Crystal record: Li4RhO4 (I4/m)

This crystal was derived from Li4IrO4 (I4/m; itself a constructed crystal) by replacing Ir by Rh.

Structure relaxed by r2SCAN in our DFT code. Also run on that structure: PBEsol+SOC (VASP). Relaxed separately: the hybrid HSE06 (our DFT code) and PBEsol (our DFT code).

Computing times, on virtual CPUs of a shared AMD EPYC server
Method | k-points | One run
r2SCAN (our DFT code) | 9×9×9 | 1.7 min on 1 CPU
PBEsol (our DFT code) | 9×9×9 | 76 s on 1 CPU
PBEsol+SOC (VASP) | 9×9×9 | not given
r2SCAN (our DFT code, second run) | 9×9×9 | 42 s on 1 CPU
HSE06 (our DFT code) | 9×9×9 | 72 s on 12 CPUs
One run is the wall time to compute the 9-atom cell from scratch, at fixed geometry with those k-points, plus any analysis of its bands, orbitals and charges, which differs between methods.

Bulk Li4RhO4 was computed with parallel spins. At its relaxed geometry under PBEsol, the lower of two antiparallel starts ends within 15 meV per magnetic atom, so the true order is left open.

Tetragonal, I4/m (No. 87), with a = 7.280 Å, c = 3.516 Å
Li 8h (0.166, 0.343, 0)
O 8h (0.249, 0.081, 0)
Rh 2a (0, 0, 0)

Li has 4 O at 1.93 to 2.00 Å; Rh has 4 O at 1.91 Å.

Band gap (eV): r2SCAN gives 0.65, HSE06 gives 1.99, PBEsol gives 0.03, PBEsol+SOC gives 0.00
Formation energy (eV/atom): r2SCAN gives −1.641, HSE06 gives −1.543, PBEsol gives −1.503
Spin moment per atom (μB): r2SCAN gives 0.33, HSE06 gives 0.33, PBEsol gives 0.33, PBEsol+SOC gives 0.33
Volume per atom (Å³): r2SCAN gives 10.35, HSE06 gives 10.40, PBEsol gives 10.28
Bulk modulus (GPa): r2SCAN gives 69, HSE06 gives 69, PBEsol gives 62
Shear modulus (GPa): r2SCAN gives 29, HSE06 gives 32, PBEsol gives 22

In r2SCAN the valence edge is mainly Rh d; the conduction edge is mainly Rh d and O p. Local-orbital LDA in the program SIESTA has no result, as it relaxes the crystal to another structure. PBEsol+DMFT in the program w2dynamics has no result, as its Monte Carlo chains stayed in different states.

At 0 K, PBEsol finds no imaginary vibration at the zone centre.